Relaxed surfaces of InTaSe2 (P-6m2)

Miller indices refer to the conventional cell with roughly a = 3.4 Å, c = 9.2 Å. A slab's termination, or an adsorbate's site, needn't be the most stable one. Unless it was free, the lattice is the bulk crystal's, which may come from another functional.

A (10-14) slab (14 In, 28 Se and 14 Ta atoms), relaxed in r2SCAN+rVV10 with the first 22 atoms held:
56
Lattice="6.8252 0 0 0 15.0164 0 0 0 27.6569" pbc="T T F"
Se 1.706 14.519 11.608
Se 5.119 14.519 11.608
Ta 1.706 2.079 11.702
Ta 5.119 2.079 11.702
Se 0 3.881 12.404
Se 3.413 3.881 12.404
In 1.706 8.036 12.917
In 5.119 8.036 12.917
Se 0 12.192 13.43
Se 3.413 12.192 13.43
Ta 0 14.769 13.525
Ta 3.413 14.769 13.525
Se 1.706 1.554 14.227
Se 5.119 1.554 14.227
In 0 5.71 14.74
In 3.413 5.71 14.74
Se 1.706 9.866 15.253
Se 5.119 9.866 15.253
Ta 1.706 12.443 15.347
Ta 5.119 12.443 15.347
Se 0 14.244 16.049
Se 3.413 14.244 16.049
Se 3.414 7.726 6.839
Se 1.696 4.191 7.833
Se 5.129 4.191 7.838
In 0.036 14.439 8.149
Se 0 8.476 8.202
Ta 1.699 6.616 8.267
Ta 5.126 6.616 8.268
In 1.809 12.309 9.699
In 5.045 12.326 9.681
Se 0 1.847 9.774
Se 3.413 1.84 9.758
Ta 0.005 4.448 9.832
Ta 3.407 4.427 9.852
Se 1.728 6.236 10.681
Se 5.096 6.231 10.681
In 0.002 10.183 11.253
In 3.425 10.188 11.419
In 0.017 2.929 16.374
In 3.404 2.967 16.373
Se 0.003 7.577 17.2
Se 3.41 7.577 17.198
Ta 3.427 10.178 17.187
Ta 6.811 10.178 17.186
Se 1.706 11.951 17.905
Se 5.119 11.978 17.895
In 5.123 5.022 18.235
In 1.708 4.993 18.308
In 1.705 14.907 18.306
Ta 1.705 7.916 19.155
Ta 5.12 7.908 19.153
Se 3.416 9.741 19.798
Se 6.822 9.741 19.798
Se 0.002 6.351 20.375
Se 3.411 6.352 20.375

A (10-14) slab (20 In, 40 Se and 20 Ta atoms), relaxed in r2SCAN+rVV10 with the first 18 atoms held:
80
Lattice="6.8252 0 0 0 15.0164 0 0 0 33.1241" pbc="T T F"
In 0 5.71 14.74
In 3.413 5.71 14.74
Se 1.706 9.866 15.253
Se 5.119 9.866 15.253
Ta 1.706 12.443 15.347
Ta 5.119 12.443 15.347
Se 0 14.244 16.049
Se 3.413 14.244 16.049
In 1.706 3.383 16.562
In 5.119 3.383 16.562
Se 0 7.539 17.075
Se 3.413 7.539 17.075
Ta 0 10.116 17.17
Ta 3.413 10.116 17.17
Se 1.706 11.917 17.872
Se 5.119 11.917 17.872
In 0 1.057 18.384
In 3.413 1.057 18.384
Se 3.417 7.922 6.934
Se 1.696 4.328 7.797
Se 5.135 4.333 7.809
Se 0.005 8.578 8.216
Ta 1.719 6.735 8.319
Ta 5.113 6.739 8.322
In 1.702 14.928 8.551
Se 3.442 1.919 9.662
Se 6.803 1.915 9.669
In 5.125 12.126 9.699
Ta 0.018 4.518 9.809
Ta 3.399 4.52 9.815
In 1.654 11.921 9.8
Se 1.727 6.294 10.722
Se 5.103 6.287 10.72
In 6.743 9.935 11.5
In 3.452 9.984 11.542
Se 5.121 14.488 11.544
Ta 1.715 2.097 11.61
Ta 5.115 2.074 11.632
Se 1.708 14.479 11.561
Se 0 3.871 12.337
Se 3.417 3.872 12.347
In 1.696 7.939 13.184
In 5.109 7.877 13.234
Se 0 12.164 13.424
Se 3.413 12.167 13.422
Ta 6.811 14.747 13.492
Ta 3.429 14.753 13.488
Se 1.706 1.539 14.149
Se 5.121 1.549 14.17
Se 1.706 5.183 18.964
Se 5.12 5.183 18.963
Ta 1.7 7.766 18.998
Ta 5.125 7.764 18.999
Se 3.414 9.592 19.681
Se 6.824 9.595 19.681
In 5.117 13.861 20.041
In 1.704 13.835 20.06
Se 3.413 2.844 20.859
Se 0 2.865 20.872
Ta 3.414 5.423 20.894
Ta 6.824 5.451 20.882
Se 1.734 7.283 21.539
Se 5.092 7.284 21.541
In 1.688 11.119 21.746
In 5.128 11.164 21.719
Se 1.702 0.564 22.791
Se 5.123 0.564 22.79
Ta 1.723 3.185 22.78
Ta 5.102 3.185 22.779
Se 3.413 5.004 23.448
Se 0 4.981 23.452
In 0.002 7.934 23.773
In 3.407 13.049 23.828
In 0 13.016 23.901
Ta 0 0.94 24.745
Ta 3.412 0.934 24.742
Se 1.709 2.766 25.387
Se 5.116 2.766 25.388
Se 1.705 14.399 25.969
Se 5.12 14.397 25.967

A (0001) slab (2 In, 4 Se and 2 Ta atoms), relaxed in r2SCAN+rVV10 with the first 3 atoms held:
8
Lattice="3.4126 0 0 -1.7063 2.9554 0 0 0 30.4529" pbc="T T F"
In 0 0 13.743
Se 0 0 16.71
Ta 0 1.97 18.373
Se 0 0 7.422
Ta 0 1.97 9.088
Se 0 0 10.755
Se 0 0 20.039
In 0 0 22.858

A (10-11) slab (12 In, 24 Se and 12 Ta atoms), relaxed in r2SCAN+rVV10 with the first 24 atoms held:
48
Lattice="6.8252 0 0 1.7063 9.7199 0 0 0 31.7928" pbc="T T F"
Ta 3.413 3.212 11.71
Ta 6.825 3.212 11.71
In 1.706 7.923 12.179
In 5.119 7.923 12.179
Se 3.413 1.029 13.081
Se 6.825 1.029 13.081
Se 3.413 4.198 14.092
Se 6.825 4.198 14.092
Ta 1.706 2.314 14.525
Ta 5.119 2.314 14.525
In 3.413 7.024 14.994
In 6.825 7.024 14.994
Se 1.706 0.13 15.896
Se 5.119 0.13 15.896
Se 1.706 3.299 16.908
Se 5.119 3.299 16.908
Ta 3.413 1.415 17.341
Ta 6.825 1.415 17.341
In 1.706 6.125 17.81
In 5.119 6.125 17.81
Se 1.706 8.951 18.712
Se 5.119 8.951 18.712
Se 3.413 2.401 19.723
Se 6.825 2.401 19.723
Se 3.411 4.515 7.349
Se 6.821 2.598 7.377
Se 6.828 6.065 8.306
Ta 1.457 4.03 8.815
Ta 5.36 4.038 8.824
In 3.396 8.721 9.525
In 6.827 8.536 9.703
Se 1.733 1.907 10.241
Se 5.089 1.926 10.236
Se 1.733 5.078 11.167
Se 5.093 5.089 11.176
Ta 1.706 0.524 20.204
Ta 5.122 0.506 20.222
In 3.412 5.234 20.237
In 6.845 5.345 20.308
Se 3.417 7.943 21.393
Se 6.825 8.083 21.854
Se 1.708 1.841 22.477
Se 5.12 1.46 22.773
In 5.123 4.466 22.828
Ta 2.009 9.482 22.823
Ta 4.818 9.482 22.826
In 1.754 4.795 22.94
Se 3.412 8.816 24.81

A (10-14) slab (7 In, 14 Se and 7 Ta atoms), relaxed in r2SCAN+rVV10 with the first 10 atoms held:
28
Lattice="3.4126 0 0 0 15.0164 0 0 0 27.1439" pbc="T T F"
Se 1.706 14.519 11.608
Ta 1.706 2.079 11.702
Se 0 3.881 12.404
In 1.706 8.036 12.917
Se 0 12.192 13.43
Ta 0 14.769 13.525
Se 1.706 1.554 14.227
In 0 5.71 14.74
Se 1.706 9.866 15.253
Ta 1.706 12.443 15.347
Se 0 7.947 7.17
Se 1.706 4.025 7.796
In 0 14.597 7.876
Ta 1.706 6.439 8.165
In 1.706 12.425 9.653
Se 0 1.792 9.779
Ta 0 4.379 9.813
Se 1.706 6.232 10.59
In 0 10.27 11.349
Se 0 14.226 16.07
In 0 2.027 16.773
Se 0 7.569 16.97
Ta 0 10.142 17.17
In 1.706 4.796 17.431
Se 1.706 11.905 17.916
Ta 1.706 7.587 18.917
Se 0 9.396 19.707
Se 0 5.903 19.913

A (20-23) slab (16 In, 32 Se and 16 Ta atoms), relaxed in r2SCAN+rVV10 with the first 24 atoms held:
64
Lattice="6.8252 0 0 1.7063 20.5323 0 0 0 25.5626" pbc="T T F"
Se 1.706 1.399 11.397
Se 5.119 1.399 11.397
In 3.413 8.352 11.448
In 6.825 8.352 11.448
Se 1.706 15.304 11.5
Se 5.119 15.304 11.5
Ta 3.413 13.379 11.671
Ta 6.825 13.379 11.671
Se 3.413 11.028 12.729
Se 6.825 11.028 12.729
Se 1.706 4.4 12.833
Se 5.119 4.4 12.833
In 1.706 17.98 12.781
In 5.119 17.98 12.781
Ta 3.413 2.474 13.003
Ta 6.825 2.474 13.003
Se 3.413 0.123 14.062
Se 6.825 0.123 14.062
In 1.706 7.076 14.114
In 5.119 7.076 14.114
Se 3.413 14.028 14.166
Se 6.825 14.028 14.166
Ta 1.706 12.102 14.336
Ta 5.119 12.102 14.336
Se 5.121 5.1 6.069
Se 1.707 6.492 6.932
Se 3.424 14.622 7.366
Ta 3.424 4.887 7.879
Ta 6.827 4.886 7.871
In 1.678 19.915 8.061
Se 6.842 16.033 8.194
Se 3.396 2.549 8.641
Se 6.839 2.534 8.645
In 1.714 9.07 8.702
In 5.125 9.327 8.98
Ta 1.731 14.487 9.186
Ta 5.123 14.497 9.179
Se 1.688 12.17 10.012
Se 5.139 12.173 10.019
Se 3.432 5.707 10.187
Se 6.805 5.715 10.177
Ta 1.696 3.727 10.285
Ta 5.128 3.728 10.286
In 6.716 19.168 10.442
In 3.493 19.216 10.47
In 3.428 16.783 15.152
In 6.8 16.785 15.161
Se 1.708 9.758 15.43
Se 5.122 9.765 15.443
Se 3.413 3.119 15.562
Se 6.825 3.125 15.551
Ta 1.705 1.159 15.73
Ta 5.12 1.159 15.73
Se 1.707 12.814 16.889
Se 5.119 12.812 16.885
Ta 3.399 10.862 17.057
Ta 6.843 10.863 17.058
In 1.634 7.395 17.325
Se 3.412 0.241 17.387
Se 6.825 0.291 17.407
In 5.045 7.457 17.355
In 5.104 15.819 17.753
Se 1.706 9.934 18.778
Se 5.119 9.98 18.792

A (10-15) slab (7 In, 14 Se and 7 Ta atoms), relaxed in r2SCAN+rVV10 with the first 10 atoms held:
28
Lattice="3.4126 0 0 1.7063 17.4385 0 0 0 25.5654" pbc="T T F"
Ta 1.706 16.558 10.952
In 1.706 7.421 11.213
Se 1.706 0.837 11.838
Se 3.413 11.501 12.158
Ta 3.413 14.053 12.521
In 3.413 4.917 12.783
Se 1.706 15.771 13.408
Se 1.706 8.996 13.727
Ta 1.706 11.549 14.09
In 1.706 2.412 14.352
Se 1.706 5.405 7.042
Se 3.413 1.456 7.284
Ta 3.413 3.817 7.894
In 1.706 12.142 8.37
Se 3.413 16.465 9.007
Ta 1.706 1.59 9.333
In 3.413 9.811 9.894
Se 3.413 3.359 10.285
Se 1.706 13.997 10.589
Se 3.413 13.271 14.989
Se 3.413 6.441 15.234
In 3.413 0.039 15.661
Ta 3.413 9.024 15.666
Se 1.706 10.719 16.57
Ta 1.706 6.351 17.187
In 3.413 15.148 17.182
Se 3.413 4.662 18.055
Se 3.413 8.083 18.124

A (20-21) slab (16 In, 32 Se and 16 Ta atoms), relaxed in r2SCAN+rVV10 with the first 24 atoms held:
64
Lattice="6.8252 0 0 1.7063 18.7537 0 0 0 26.5739" pbc="T T F"
In 1.706 8.678 11.36
In 5.119 8.678 11.36
Ta 3.413 3.951 11.603
Ta 6.825 3.951 11.603
Se 1.706 11.608 11.828
Se 5.119 11.608 11.828
Se 1.706 14.893 12.352
Se 5.119 14.893 12.352
In 1.706 17.822 12.819
In 5.119 17.822 12.819
Ta 3.413 13.095 13.063
Ta 6.825 13.095 13.063
Se 3.413 1.998 13.287
Se 6.825 1.998 13.287
Se 3.413 5.283 13.811
Se 6.825 5.283 13.811
In 3.413 8.212 14.279
In 6.825 8.212 14.279
Ta 1.706 3.485 14.522
Ta 5.119 3.485 14.522
Se 3.413 11.142 14.746
Se 6.825 11.142 14.746
Se 3.413 14.427 15.27
Se 6.825 14.427 15.27
Se 3.414 4.84 7.144
Se 6.83 2.932 7.334
Se 6.828 6.498 7.97
Ta 1.453 4.498 8.638
Ta 5.378 4.498 8.634
Se 3.412 12.197 8.738
Se 6.828 12.158 8.737
In 3.415 9.476 8.866
In 6.824 9.325 8.993
Se 3.413 15.27 9.217
Se 6.828 15.255 9.19
Ta 1.699 13.547 10.136
Ta 5.129 13.555 10.121
In 6.798 17.833 10.249
Se 1.734 2.512 10.27
Se 5.092 2.514 10.267
In 3.437 17.828 10.267
Se 1.734 5.761 10.868
Se 5.09 5.759 10.862
In 3.438 17.326 15.326
In 6.776 17.519 15.435
Se 1.711 1.378 16.043
Ta 1.705 12.651 16.014
Ta 5.122 12.621 16.051
Se 5.111 1.566 16.474
Se 1.702 5.056 16.629
In 5.133 7.637 16.847
Se 5.119 4.711 16.976
In 1.684 8.076 16.955
Ta 0.302 3.06 17.265
Ta 3.107 3.064 17.268
In 5.172 15.524 17.69
Se 5.118 10.578 17.815
In 1.795 17.238 17.997
Se 1.705 10.93 18.103
Se 1.703 14.225 18.251
Ta 3.714 12.542 18.515
Ta 6.52 12.542 18.519
Se 1.703 2.694 19.331
Se 5.114 13.698 20.272

A (10-10) slab (10 In, 20 Se and 10 Ta atoms), relaxed in r2SCAN+rVV10 with the first 16 atoms held:
40
Lattice="6.8252 0 0 0 9.2597 0 0 0 29.677" pbc="T T F"
In 0 0 13.361
In 3.413 0 13.361
Se 0 2.966 13.361
Se 3.413 2.966 13.361
Se 0 6.293 13.361
Se 3.413 6.293 13.361
Ta 1.706 4.63 14.346
Ta 5.119 4.63 14.346
In 1.706 0 16.316
In 5.119 0 16.316
Se 1.706 2.966 16.316
Se 5.119 2.966 16.316
Se 1.706 6.293 16.316
Se 5.119 6.293 16.316
Ta 0 4.63 17.301
Ta 3.413 4.63 17.301
Se 3.41 5.804 6.923
Se 6.823 3.735 7.099
In 0.003 1.135 8.276
Ta 1.978 4.602 8.555
Ta 4.842 4.6 8.555
Se 1.672 6.305 10.322
Se 5.151 6.304 10.32
Se 1.714 2.902 10.389
Se 5.109 2.902 10.39
In 1.814 9.214 10.724
In 5.013 9.213 10.726
Ta -0.001 4.62 11.407
Ta 3.412 4.641 11.359
In 0.012 9.224 18.964
In 3.414 9.216 19.03
Se 3.405 2.927 19.292
Se 6.823 2.927 19.278
Se 0.018 6.275 19.348
Se 3.389 6.276 19.346
Ta 1.699 4.559 20.331
Ta 5.116 4.616 20.293
In 5.031 1.986 22.172
Se 6.81 4.408 22.25
Se 3.419 4.493 22.256
